Relaxed structures from a DFT study of atomic Cl adsorbed on bare β-Mo2N(001)

They can include metastable forms and reference structures, such as a clean host or a free molecule. Learned potentials proposed many of the starting structures, and made any amorphous part.

A slab (1 Cl, 64 Mo and 32 N atoms), relaxed in r2SCAN+rVV10 with the first 48 atoms held:
97
Lattice="12.0144 0 0 0 12.0144 0 0 0 23" pbc="T T F"
Mo 3.004 0 5
Mo 9.011 0 5
Mo 0 3.004 5
Mo 6.007 3.004 5
Mo 3.004 6.007 5
Mo 9.011 6.007 5
Mo 0 9.011 5
Mo 6.007 9.011 5
N 4.505 1.502 5.111
N 10.513 1.502 5.111
N 1.502 4.505 5.111
N 7.509 4.505 5.111
N 4.505 7.509 5.111
N 10.513 7.509 5.111
N 1.502 10.513 5.111
N 7.509 10.513 5.111
Mo 0 0 5.221
Mo 6.007 0 5.221
Mo 3.004 3.004 5.221
Mo 9.011 3.004 5.221
Mo 0 6.007 5.221
Mo 6.007 6.007 5.221
Mo 3.004 9.011 5.221
Mo 9.011 9.011 5.221
Mo 1.502 1.502 6.975
Mo 7.509 1.502 6.975
Mo 4.505 4.505 6.975
Mo 10.513 4.505 6.975
Mo 1.502 7.509 6.975
Mo 7.509 7.509 6.975
Mo 4.505 10.513 6.975
Mo 10.513 10.513 6.975
N 3.004 0 7.085
N 9.011 0 7.085
N 0 3.004 7.085
N 6.007 3.004 7.085
N 3.004 6.007 7.085
N 9.011 6.007 7.085
N 0 9.011 7.085
N 6.007 9.011 7.085
Mo 4.505 1.502 7.196
Mo 10.513 1.502 7.196
Mo 1.502 4.505 7.196
Mo 7.509 4.505 7.196
Mo 4.505 7.509 7.196
Mo 10.513 7.509 7.196
Mo 1.502 10.513 7.196
Mo 7.509 10.513 7.196
N 1.501 1.5 9.079
N 7.502 1.502 9.063
N 4.502 4.51 9.08
N 10.51 4.497 9.087
N 1.507 7.512 9.089
N 7.511 7.508 9.08
N 4.512 10.506 9.067
N 10.512 10.511 9.07
Mo 6.012 12.009 9.121
Mo 0.001 0.004 9.184
Mo 2.991 3.015 9.186
Mo 8.985 2.989 9.202
Mo 0.002 6.005 9.187
Mo 6.002 6.015 9.186
Mo 3.015 9.015 9.193
Mo 8.995 9.017 9.191
Mo 3.012 0.004 9.303
Mo 6.017 2.998 9.307
Mo 12.01 2.997 9.309
Mo 3.007 6.011 9.312
Mo 9.01 5.998 9.312
Mo 5.997 8.995 9.307
Mo 12.008 9.012 9.306
Mo 9.011 12.003 9.293
Mo 4.49 1.503 10.959
Mo 10.536 1.506 10.96
Mo 1.5 4.508 10.97
Mo 7.512 4.512 10.981
Mo 4.508 7.506 10.974
Mo 10.512 7.505 10.971
Mo 1.501 10.519 10.969
Mo 7.55 10.587 11.004
Mo 7.606 1.447 11.101
Mo 1.539 1.498 11.067
Mo 4.524 4.482 11.068
Mo 10.532 4.526 11.074
Mo 1.483 7.508 11.076
Mo 7.512 7.492 11.069
Mo 4.451 10.475 11.059
Mo 10.519 10.491 11.06
N 5.939 0.015 11.214
N 9.013 8.994 11.348
N 0.003 0 11.351
N 2.997 3.023 11.378
N 9.032 3.033 11.359
N 0.004 6.009 11.383
N 5.999 6.005 11.373
N 2.979 8.988 11.385
Cl 8.282 11.987 13.081

A slab (1 Cl, 64 Mo and 32 N atoms), relaxed in r2SCAN+rVV10 with the first 48 atoms held:
97
Lattice="12.0144 0 0 0 12.0144 0 0 0 23" pbc="T T F"
Mo 3.004 0 5
Mo 9.011 0 5
Mo 0 3.004 5
Mo 6.007 3.004 5
Mo 3.004 6.007 5
Mo 9.011 6.007 5
Mo 0 9.011 5
Mo 6.007 9.011 5
N 4.505 1.502 5.111
N 10.513 1.502 5.111
N 1.502 4.505 5.111
N 7.509 4.505 5.111
N 4.505 7.509 5.111
N 10.513 7.509 5.111
N 1.502 10.513 5.111
N 7.509 10.513 5.111
Mo 0 0 5.221
Mo 6.007 0 5.221
Mo 3.004 3.004 5.221
Mo 9.011 3.004 5.221
Mo 0 6.007 5.221
Mo 6.007 6.007 5.221
Mo 3.004 9.011 5.221
Mo 9.011 9.011 5.221
Mo 1.502 1.502 6.975
Mo 7.509 1.502 6.975
Mo 4.505 4.505 6.975
Mo 10.513 4.505 6.975
Mo 1.502 7.509 6.975
Mo 7.509 7.509 6.975
Mo 4.505 10.513 6.975
Mo 10.513 10.513 6.975
N 3.004 0 7.085
N 9.011 0 7.085
N 0 3.004 7.085
N 6.007 3.004 7.085
N 3.004 6.007 7.085
N 9.011 6.007 7.085
N 0 9.011 7.085
N 6.007 9.011 7.085
Mo 4.505 1.502 7.196
Mo 10.513 1.502 7.196
Mo 1.502 4.505 7.196
Mo 7.509 4.505 7.196
Mo 4.505 7.509 7.196
Mo 10.513 7.509 7.196
Mo 1.502 10.513 7.196
Mo 7.509 10.513 7.196
N 1.497 1.505 9.08
N 7.516 1.496 9.067
N 4.506 4.506 9.079
N 10.51 4.501 9.089
N 1.511 7.512 9.087
N 7.51 7.509 9.07
N 4.505 10.52 9.064
N 10.513 10.51 9.08
Mo 6.012 12.011 9.122
Mo 12.007 0.005 9.186
Mo 2.992 3.016 9.186
Mo 9.007 2.992 9.192
Mo 0.003 6.005 9.187
Mo 6.003 6.007 9.184
Mo 3.019 9.037 9.201
Mo 9.005 9.027 9.191
Mo 9.027 0.01 9.307
Mo 6.002 2.995 9.303
Mo 12.01 3 9.313
Mo 3.01 6.012 9.309
Mo 9.009 6.014 9.306
Mo 0.01 9.012 9.312
Mo 6.019 9.011 9.293
Mo 3.009 12.005 9.307
Mo 4.504 1.516 10.959
Mo 10.515 1.499 10.974
Mo 1.499 4.507 10.97
Mo 7.503 4.507 10.968
Mo 4.5 7.486 10.96
Mo 10.517 7.509 10.972
Mo 1.495 10.509 10.981
Mo 7.435 10.472 11.004
Mo 1.526 1.484 11.068
Mo 7.547 1.555 11.059
Mo 4.508 4.469 11.067
Mo 10.512 4.524 11.076
Mo 1.48 7.489 11.074
Mo 7.532 7.503 11.06
Mo 4.56 10.416 11.102
Mo 10.53 10.51 11.069
N 5.992 0.067 11.216
N 9.029 9.009 11.348
N 0.003 0.009 11.373
N 2.985 3.01 11.377
N 9.033 3.027 11.385
N 6.008 6.005 11.351
N 12.011 6.002 11.383
N 2.974 8.99 11.357
Cl 6.029 9.738 13.083

A slab (64 Mo and 32 N atoms), relaxed in r2SCAN+rVV10 with the first 48 atoms held:
96
Lattice="12.0144 0 0 0 12.0144 0 0 0 23" pbc="T T F"
Mo 3.004 0 5
Mo 9.011 0 5
Mo 0 3.004 5
Mo 6.007 3.004 5
Mo 3.004 6.007 5
Mo 9.011 6.007 5
Mo 0 9.011 5
Mo 6.007 9.011 5
N 4.505 1.502 5.111
N 10.513 1.502 5.111
N 1.502 4.505 5.111
N 7.509 4.505 5.111
N 4.505 7.509 5.111
N 10.513 7.509 5.111
N 1.502 10.513 5.111
N 7.509 10.513 5.111
Mo 0 0 5.221
Mo 6.007 0 5.221
Mo 3.004 3.004 5.221
Mo 9.011 3.004 5.221
Mo 0 6.007 5.221
Mo 6.007 6.007 5.221
Mo 3.004 9.011 5.221
Mo 9.011 9.011 5.221
Mo 1.502 1.502 6.975
Mo 7.509 1.502 6.975
Mo 4.505 4.505 6.975
Mo 10.513 4.505 6.975
Mo 1.502 7.509 6.975
Mo 7.509 7.509 6.975
Mo 4.505 10.513 6.975
Mo 10.513 10.513 6.975
N 3.004 0 7.085
N 9.011 0 7.085
N 0 3.004 7.085
N 6.007 3.004 7.085
N 3.004 6.007 7.085
N 9.011 6.007 7.085
N 0 9.011 7.085
N 6.007 9.011 7.085
Mo 4.505 1.502 7.196
Mo 10.513 1.502 7.196
Mo 1.502 4.505 7.196
Mo 7.509 4.505 7.196
Mo 4.505 7.509 7.196
Mo 10.513 7.509 7.196
Mo 1.502 10.513 7.196
Mo 7.509 10.513 7.196
Mo 0.038 0.021 9.095
Mo 2.844 0.161 9.142
N 7.504 1.498 9.075
Mo 2.983 2.965 9.095
N 4.479 4.477 9.072
N 10.53 4.488 9.061
N 1.505 7.513 9.073
N 7.499 7.519 9.087
N 10.542 10.54 9.072
N 4.425 10.592 9.122
Mo 8.997 3.025 9.159
Mo 5.993 5.993 9.188
Mo 11.994 6.021 9.158
Mo 3.009 9.023 9.198
Mo 9.025 9.026 9.188
Mo 5.993 12.009 9.2
Mo 9.009 -0.001 9.289
Mo 0.055 2.948 9.263
Mo 6.018 3.012 9.293
Mo 3.004 6.009 9.289
Mo 9.007 6.01 9.291
Mo 5.997 9.021 9.289
Mo 12.007 9.001 9.293
Mo 10.526 1.516 10.921
Mo 1.487 4.492 10.921
Mo 1.499 1.504 11.005
Mo 4.5 1.509 11.019
Mo 7.519 4.502 10.957
Mo 10.52 4.498 11.039
Mo 4.509 7.536 10.98
Mo 10.516 7.499 10.956
Mo 1.495 10.518 11.018
Mo 7.483 10.508 10.979
Mo 7.487 1.507 11.062
Mo 4.561 4.526 11.058
Mo 1.497 7.533 11.061
Mo 7.506 7.513 11.067
Mo 4.62 10.403 11.119
Mo 10.494 10.457 11.058
N 11.963 0.025 11.222
N 2.98 3.056 11.221
N 3.032 11.987 11.183
N 9.011 3.011 11.336
N 12.008 6.008 11.334
N 6.054 0.004 11.383
N 6.027 6.024 11.369
N 3.002 8.966 11.381
N 8.996 8.991 11.368

A slab (1 Cl, 64 Mo and 32 N atoms), relaxed in rev-vdW-DF2 with the first 48 atoms held:
97
Lattice="12.0456 0 0 0 12.0456 0 0 0 23.0598" pbc="T T F"
Mo 3.012 0 5.013
Mo 9.034 0 5.013
Mo 0 3.012 5.013
Mo 6.023 3.012 5.013
Mo 3.012 6.023 5.013
Mo 9.034 6.023 5.013
Mo 0 9.034 5.013
Mo 6.023 9.034 5.013
N 4.517 1.506 5.124
N 10.54 1.506 5.124
N 1.506 4.517 5.124
N 7.529 4.517 5.124
N 4.517 7.529 5.124
N 10.54 7.529 5.124
N 1.506 10.54 5.124
N 7.529 10.54 5.124
Mo 0 0 5.235
Mo 6.023 0 5.235
Mo 3.012 3.012 5.235
Mo 9.034 3.012 5.235
Mo 0 6.023 5.235
Mo 6.023 6.023 5.235
Mo 3.012 9.034 5.235
Mo 9.034 9.034 5.235
Mo 1.506 1.506 6.993
Mo 7.529 1.506 6.993
Mo 4.517 4.517 6.993
Mo 10.54 4.517 6.993
Mo 1.506 7.529 6.993
Mo 7.529 7.529 6.993
Mo 4.517 10.54 6.993
Mo 10.54 10.54 6.993
N 3.012 0 7.103
N 9.034 0 7.103
N 0 3.012 7.103
N 6.023 3.012 7.103
N 3.012 6.023 7.103
N 9.034 6.023 7.103
N 0 9.034 7.103
N 6.023 9.034 7.103
Mo 4.517 1.506 7.215
Mo 10.54 1.506 7.215
Mo 1.506 4.517 7.215
Mo 7.529 4.517 7.215
Mo 4.517 7.529 7.215
Mo 10.54 7.529 7.215
Mo 1.506 10.54 7.215
Mo 7.529 10.54 7.215
Mo 0.049 0.024 9.096
N 7.52 1.502 9.101
Mo 3.003 2.986 9.123
N 4.496 4.498 9.097
N 10.558 4.499 9.087
N 1.508 7.536 9.093
N 7.521 7.542 9.113
N 4.433 10.618 9.142
N 10.564 10.572 9.09
Mo 2.871 0.168 9.16
Mo 9.013 3.033 9.185
Mo 6.01 6.012 9.208
Mo 12.028 6.033 9.184
Mo 3.018 9.054 9.227
Mo 9.053 9.062 9.222
Mo 6.003 12.044 9.224
Mo 0.054 2.951 9.279
Mo 6.02 3.006 9.32
Mo 3.007 6.033 9.311
Mo 9.04 6.032 9.311
Mo 0.003 9.03 9.306
Mo 6.015 9.046 9.315
Mo 9.032 12.029 9.313
Mo 10.549 1.539 10.949
Mo 1.513 1.521 11.034
Mo 1.485 4.5 10.961
Mo 7.532 4.516 10.993
Mo 4.533 7.546 11.022
Mo 10.537 7.497 10.986
Mo 7.504 10.53 11.027
Mo 4.488 1.492 11.063
Mo 7.518 1.509 11.095
Mo 4.559 4.538 11.093
Mo 10.543 4.492 11.07
Mo 1.52 7.525 11.085
Mo 7.516 7.522 11.099
Mo 10.575 10.434 11.127
Mo 1.441 10.519 11.1
Mo 4.613 10.453 11.149
N 11.986 0.075 11.172
N 2.994 11.99 11.195
N 2.994 3.065 11.253
N 6.069 0.01 11.408
N 9.022 3.025 11.366
N 6.041 6.026 11.393
N 12.036 6.018 11.354
N 3.026 8.973 11.388
N 9.009 9.002 11.38
Cl 0 9.862 13.125

A slab (1 Cl, 64 Mo and 32 N atoms), relaxed in vdW-DF2 with the first 48 atoms held:
97
Lattice="12.3616 0 0 0 12.3616 0 0 0 23.6647" pbc="T T F"
Mo 3.091 0 5.145
Mo 9.271 0 5.145
Mo 0 3.091 5.145
Mo 6.181 3.091 5.145
Mo 3.091 6.181 5.145
Mo 9.271 6.181 5.145
Mo 0 9.271 5.145
Mo 6.181 9.271 5.145
N 4.635 1.545 5.259
N 10.817 1.545 5.259
N 1.545 4.635 5.259
N 7.726 4.635 5.259
N 4.635 7.726 5.259
N 10.817 7.726 5.259
N 1.545 10.817 5.259
N 7.726 10.817 5.259
Mo 0 0 5.372
Mo 6.181 0 5.372
Mo 3.091 3.091 5.372
Mo 9.271 3.091 5.372
Mo 0 6.181 5.372
Mo 6.181 6.181 5.372
Mo 3.091 9.271 5.372
Mo 9.271 9.271 5.372
Mo 1.545 1.545 7.177
Mo 7.726 1.545 7.177
Mo 4.635 4.635 7.177
Mo 10.817 4.635 7.177
Mo 1.545 7.726 7.177
Mo 7.726 7.726 7.177
Mo 4.635 10.817 7.177
Mo 10.817 10.817 7.177
N 3.091 0 7.29
N 9.271 0 7.29
N 0 3.091 7.29
N 6.181 3.091 7.29
N 3.091 6.181 7.29
N 9.271 6.181 7.29
N 0 9.271 7.29
N 6.181 9.271 7.29
Mo 4.635 1.545 7.404
Mo 10.817 1.545 7.404
Mo 1.545 4.635 7.404
Mo 7.726 4.635 7.404
Mo 4.635 7.726 7.404
Mo 10.817 7.726 7.404
Mo 1.545 10.817 7.404
Mo 7.726 10.817 7.404
Mo 0.07 0.042 9.319
N 4.611 4.613 9.348
N 10.821 4.632 9.333
N 1.546 7.737 9.345
N 10.844 10.859 9.347
Mo 2.917 0.209 9.396
N 7.718 1.541 9.353
Mo 3.076 3.058 9.355
Mo 9.242 3.123 9.432
Mo 12.334 6.197 9.427
N 7.719 7.74 9.372
N 4.556 10.888 9.397
Mo 6.162 6.165 9.463
Mo 3.112 9.292 9.48
Mo 9.293 9.304 9.481
Mo 6.16 12.349 9.472
Mo 0.068 3.016 9.555
Mo 6.177 3.081 9.606
Mo 3.093 6.2 9.592
Mo 9.274 6.19 9.596
Mo -0.001 9.269 9.594
Mo 6.175 9.278 9.604
Mo 9.256 12.325 9.601
Mo 10.832 1.576 11.241
Mo 1.537 1.586 11.316
Mo 1.527 4.619 11.258
Mo 7.735 4.629 11.3
Mo 4.655 7.748 11.333
Mo 10.818 7.675 11.29
Mo 7.687 10.805 11.339
N 12.293 0.083 11.434
Mo 4.607 1.546 11.363
Mo 7.707 1.544 11.399
Mo 10.825 4.594 11.366
Mo 4.696 4.666 11.398
Mo 1.572 7.727 11.387
Mo 7.72 7.709 11.41
Mo 10.823 10.679 11.437
Mo 1.461 10.804 11.411
N 3.062 12.296 11.44
N 3.071 3.154 11.539
Mo 4.746 10.705 11.462
N 6.221 0.012 11.708
N 9.254 3.099 11.665
N 6.207 6.186 11.707
N 12.354 6.174 11.651
N 3.109 9.199 11.696
N 9.229 9.219 11.7
Cl 12.308 10.196 13.533

A slab (1 Cl, 64 Mo and 32 N atoms), relaxed in RPBE with the first 48 atoms held:
97
Lattice="12.137 0 0 0 12.137 0 0 0 23.2346" pbc="T T F"
Mo 3.035 0 5.051
Mo 9.103 0 5.051
Mo 0 3.035 5.051
Mo 6.068 3.035 5.051
Mo 3.035 6.068 5.051
Mo 9.103 6.068 5.051
Mo 0 9.103 5.051
Mo 6.068 9.103 5.051
N 4.551 1.517 5.163
N 10.62 1.517 5.163
N 1.517 4.551 5.163
N 7.586 4.551 5.163
N 4.551 7.586 5.163
N 10.62 7.586 5.163
N 1.517 10.62 5.163
N 7.586 10.62 5.163
Mo 0 0 5.274
Mo 6.068 0 5.274
Mo 3.035 3.035 5.274
Mo 9.103 3.035 5.274
Mo 0 6.068 5.274
Mo 6.068 6.068 5.274
Mo 3.035 9.103 5.274
Mo 9.103 9.103 5.274
Mo 1.517 1.517 7.046
Mo 7.586 1.517 7.046
Mo 4.551 4.551 7.046
Mo 10.62 4.551 7.046
Mo 1.517 7.586 7.046
Mo 7.586 7.586 7.046
Mo 4.551 10.62 7.046
Mo 10.62 10.62 7.046
N 3.035 0 7.157
N 9.103 0 7.157
N 0 3.035 7.157
N 6.068 3.035 7.157
N 3.035 6.068 7.157
N 9.103 6.068 7.157
N 0 9.103 7.157
N 6.068 9.103 7.157
Mo 4.551 1.517 7.269
Mo 10.62 1.517 7.269
Mo 1.517 4.551 7.269
Mo 7.586 4.551 7.269
Mo 4.551 7.586 7.269
Mo 10.62 7.586 7.269
Mo 1.517 10.62 7.269
Mo 7.586 10.62 7.269
Mo 0.045 0.023 9.175
Mo 2.891 0.164 9.236
N 7.577 1.514 9.174
Mo 3.03 3.014 9.207
N 4.534 4.535 9.168
N 10.633 4.538 9.159
N 1.518 7.594 9.165
N 7.577 7.599 9.186
N 10.639 10.648 9.164
N 4.471 10.695 9.216
Mo 6.05 0 9.312
Mo 0.051 2.978 9.349
Mo 9.078 3.061 9.27
Mo 6.056 6.056 9.295
Mo 12.116 6.081 9.269
Mo 3.041 9.123 9.313
Mo 9.124 9.132 9.312
Mo 6.071 3.033 9.392
Mo 3.03 6.079 9.383
Mo 9.107 6.078 9.384
Mo 0.003 9.099 9.385
Mo 6.064 9.112 9.389
Mo 9.103 12.12 9.39
Mo 10.63 1.555 11.027
Mo 1.496 4.534 11.039
Mo 1.527 1.534 11.107
Mo 4.517 1.501 11.141
Mo 7.59 4.549 11.078
Mo 10.626 4.526 11.146
Mo 4.567 7.606 11.105
Mo 10.618 7.55 11.068
Mo 7.554 10.61 11.11
Mo 7.573 1.522 11.173
Mo 4.597 4.577 11.17
Mo 1.541 7.576 11.162
Mo 7.578 7.582 11.177
Mo 4.645 10.531 11.222
Mo 10.658 10.511 11.213
Mo 1.443 10.604 11.187
N 12.074 0.087 11.258
N 3.007 12.093 11.293
N 3.015 3.095 11.356
N 6.118 0.011 11.514
N 9.09 3.05 11.472
N 6.09 6.075 11.497
N 12.128 6.063 11.461
N 3.048 9.035 11.493
N 9.079 9.071 11.486
Cl 12.127 10.022 13.291

A slab (64 Mo and 32 N atoms), relaxed in rev-vdW-DF2 with the first 48 atoms held:
96
Lattice="12.0456 0 0 0 12.0456 0 0 0 23.0598" pbc="T T F"
Mo 3.012 0 5.013
Mo 9.034 0 5.013
Mo 0 3.012 5.013
Mo 6.023 3.012 5.013
Mo 3.012 6.023 5.013
Mo 9.034 6.023 5.013
Mo 0 9.034 5.013
Mo 6.023 9.034 5.013
N 4.517 1.506 5.124
N 10.54 1.506 5.124
N 1.506 4.517 5.124
N 7.529 4.517 5.124
N 4.517 7.529 5.124
N 10.54 7.529 5.124
N 1.506 10.54 5.124
N 7.529 10.54 5.124
Mo 0 0 5.235
Mo 6.023 0 5.235
Mo 3.012 3.012 5.235
Mo 9.034 3.012 5.235
Mo 0 6.023 5.235
Mo 6.023 6.023 5.235
Mo 3.012 9.034 5.235
Mo 9.034 9.034 5.235
Mo 1.506 1.506 6.993
Mo 7.529 1.506 6.993
Mo 4.517 4.517 6.993
Mo 10.54 4.517 6.993
Mo 1.506 7.529 6.993
Mo 7.529 7.529 6.993
Mo 4.517 10.54 6.993
Mo 10.54 10.54 6.993
N 3.012 0 7.103
N 9.034 0 7.103
N 0 3.012 7.103
N 6.023 3.012 7.103
N 3.012 6.023 7.103
N 9.034 6.023 7.103
N 0 9.034 7.103
N 6.023 9.034 7.103
Mo 4.517 1.506 7.215
Mo 10.54 1.506 7.215
Mo 1.506 4.517 7.215
Mo 7.529 4.517 7.215
Mo 4.517 7.529 7.215
Mo 10.54 7.529 7.215
Mo 1.506 10.54 7.215
Mo 7.529 10.54 7.215
N 1.506 1.506 9.107
N 7.529 1.506 9.107
N 4.517 4.517 9.107
N 10.54 4.517 9.107
N 1.506 7.529 9.107
N 7.528 7.529 9.107
N 4.517 10.54 9.107
N 10.54 10.54 9.107
Mo 0 0 9.21
Mo 6.023 0 9.21
Mo 3.011 3.012 9.21
Mo 9.034 3.011 9.21
Mo 0 6.023 9.21
Mo 6.023 6.023 9.21
Mo 3.011 9.034 9.21
Mo 9.034 9.034 9.21
Mo 3.011 0 9.329
Mo 9.034 0 9.329
Mo 0 3.011 9.329
Mo 6.023 3.011 9.329
Mo 3.011 6.023 9.329
Mo 9.034 6.023 9.329
Mo 0 9.034 9.329
Mo 6.023 9.034 9.329
Mo 4.517 1.506 11.013
Mo 10.54 1.506 11.014
Mo 1.506 4.517 11.013
Mo 7.528 4.517 11.013
Mo 4.517 7.529 11.013
Mo 10.54 7.529 11.013
Mo 1.506 10.54 11.013
Mo 7.528 10.54 11.013
Mo 1.506 1.505 11.103
Mo 7.528 1.506 11.103
Mo 4.517 4.517 11.103
Mo 10.54 4.517 11.103
Mo 1.506 7.528 11.103
Mo 7.529 7.529 11.103
Mo 4.517 10.54 11.103
Mo 10.54 10.54 11.103
N 0 0 11.387
N 6.023 0 11.387
N 3.011 3.011 11.387
N 9.034 3.012 11.387
N 0 6.023 11.387
N 6.023 6.023 11.386
N 3.011 9.034 11.387
N 9.034 9.034 11.387

A slab (64 Mo and 32 N atoms), relaxed in vdW-DF2 with the first 48 atoms held:
96
Lattice="12.3616 0 0 0 12.3616 0 0 0 23.6647" pbc="T T F"
Mo 3.091 0 5.145
Mo 9.271 0 5.145
Mo 0 3.091 5.145
Mo 6.181 3.091 5.145
Mo 3.091 6.181 5.145
Mo 9.271 6.181 5.145
Mo 0 9.271 5.145
Mo 6.181 9.271 5.145
N 4.635 1.545 5.259
N 10.817 1.545 5.259
N 1.545 4.635 5.259
N 7.726 4.635 5.259
N 4.635 7.726 5.259
N 10.817 7.726 5.259
N 1.545 10.817 5.259
N 7.726 10.817 5.259
Mo 0 0 5.372
Mo 6.181 0 5.372
Mo 3.091 3.091 5.372
Mo 9.271 3.091 5.372
Mo 0 6.181 5.372
Mo 6.181 6.181 5.372
Mo 3.091 9.271 5.372
Mo 9.271 9.271 5.372
Mo 1.545 1.545 7.177
Mo 7.726 1.545 7.177
Mo 4.635 4.635 7.177
Mo 10.817 4.635 7.177
Mo 1.545 7.726 7.177
Mo 7.726 7.726 7.177
Mo 4.635 10.817 7.177
Mo 10.817 10.817 7.177
N 3.091 0 7.29
N 9.271 0 7.29
N 0 3.091 7.29
N 6.181 3.091 7.29
N 3.091 6.181 7.29
N 9.271 6.181 7.29
N 0 9.271 7.29
N 6.181 9.271 7.29
Mo 4.635 1.545 7.404
Mo 10.817 1.545 7.404
Mo 1.545 4.635 7.404
Mo 7.726 4.635 7.404
Mo 4.635 7.726 7.404
Mo 10.817 7.726 7.404
Mo 1.545 10.817 7.404
Mo 7.726 10.817 7.404
N 1.545 1.545 9.359
N 7.726 1.545 9.359
N 4.636 4.636 9.359
N 10.816 4.636 9.359
N 1.545 7.726 9.359
N 7.726 7.726 9.359
N 4.636 10.817 9.359
N 10.816 10.816 9.359
Mo 0 0 9.461
Mo 6.181 0 9.461
Mo 3.09 3.091 9.461
Mo 9.271 3.091 9.46
Mo 0 6.181 9.461
Mo 6.181 6.181 9.46
Mo 3.09 9.271 9.461
Mo 9.271 9.271 9.46
Mo 3.09 0 9.62
Mo 9.271 0 9.62
Mo 0 3.09 9.62
Mo 6.181 3.091 9.62
Mo 3.09 6.181 9.62
Mo 9.271 6.181 9.62
Mo 0 9.271 9.62
Mo 6.181 9.271 9.619
Mo 4.636 1.545 11.322
Mo 10.816 1.545 11.322
Mo 1.545 4.636 11.322
Mo 7.726 4.636 11.322
Mo 4.636 7.726 11.322
Mo 10.817 7.726 11.322
Mo 1.545 10.816 11.322
Mo 7.726 10.817 11.322
Mo 1.545 1.545 11.412
Mo 7.726 1.546 11.412
Mo 4.636 4.635 11.412
Mo 10.816 4.636 11.412
Mo 1.546 7.726 11.412
Mo 7.726 7.726 11.412
Mo 4.636 10.816 11.412
Mo 10.817 10.816 11.412
N 0 0 11.693
N 6.181 0 11.693
N 3.09 3.09 11.693
N 9.271 3.091 11.692
N 0 6.181 11.693
N 6.181 6.181 11.692
N 3.091 9.271 11.693
N 9.271 9.271 11.692

A slab (64 Mo and 32 N atoms), relaxed in RPBE with the first 48 atoms held:
96
Lattice="12.137 0 0 0 12.137 0 0 0 23.2346" pbc="T T F"
Mo 3.035 0 5.051
Mo 9.103 0 5.051
Mo 0 3.035 5.051
Mo 6.068 3.035 5.051
Mo 3.035 6.068 5.051
Mo 9.103 6.068 5.051
Mo 0 9.103 5.051
Mo 6.068 9.103 5.051
N 4.551 1.517 5.163
N 10.62 1.517 5.163
N 1.517 4.551 5.163
N 7.586 4.551 5.163
N 4.551 7.586 5.163
N 10.62 7.586 5.163
N 1.517 10.62 5.163
N 7.586 10.62 5.163
Mo 0 0 5.274
Mo 6.068 0 5.274
Mo 3.035 3.035 5.274
Mo 9.103 3.035 5.274
Mo 0 6.068 5.274
Mo 6.068 6.068 5.274
Mo 3.035 9.103 5.274
Mo 9.103 9.103 5.274
Mo 1.517 1.517 7.046
Mo 7.586 1.517 7.046
Mo 4.551 4.551 7.046
Mo 10.62 4.551 7.046
Mo 1.517 7.586 7.046
Mo 7.586 7.586 7.046
Mo 4.551 10.62 7.046
Mo 10.62 10.62 7.046
N 3.035 0 7.157
N 9.103 0 7.157
N 0 3.035 7.157
N 6.068 3.035 7.157
N 3.035 6.068 7.157
N 9.103 6.068 7.157
N 0 9.103 7.157
N 6.068 9.103 7.157
Mo 4.551 1.517 7.269
Mo 10.62 1.517 7.269
Mo 1.517 4.551 7.269
Mo 7.586 4.551 7.269
Mo 4.551 7.586 7.269
Mo 10.62 7.586 7.269
Mo 1.517 10.62 7.269
Mo 7.586 10.62 7.269
N 1.517 1.517 9.18
N 7.586 1.517 9.18
N 4.551 4.552 9.18
N 10.62 4.552 9.18
N 1.517 7.586 9.18
N 7.585 7.586 9.18
N 4.551 10.62 9.18
N 10.62 10.62 9.18
Mo 0 0 9.297
Mo 6.069 0 9.297
Mo 3.034 3.034 9.297
Mo 9.103 3.034 9.297
Mo 0 6.069 9.297
Mo 6.068 6.069 9.297
Mo 3.034 9.103 9.297
Mo 9.103 9.103 9.297
Mo 3.034 0 9.404
Mo 9.103 0 9.404
Mo 0 3.034 9.404
Mo 6.069 3.034 9.404
Mo 3.034 6.069 9.404
Mo 9.103 6.069 9.404
Mo 0 9.103 9.404
Mo 6.069 9.103 9.404
Mo 4.551 1.517 11.096
Mo 10.62 1.517 11.096
Mo 1.517 4.551 11.096
Mo 7.585 4.552 11.096
Mo 4.552 7.586 11.096
Mo 10.62 7.586 11.096
Mo 1.517 10.62 11.096
Mo 7.585 10.62 11.096
Mo 1.517 1.517 11.182
Mo 7.585 1.517 11.182
Mo 4.551 4.551 11.182
Mo 10.62 4.551 11.182
Mo 1.517 7.585 11.182
Mo 7.586 7.586 11.181
Mo 4.551 10.62 11.182
Mo 10.62 10.62 11.182
N 0 0 11.495
N 6.069 0 11.495
N 3.034 3.034 11.495
N 9.103 3.034 11.495
N 0 6.069 11.495
N 6.069 6.069 11.495
N 3.034 9.103 11.495
N 9.103 9.103 11.495
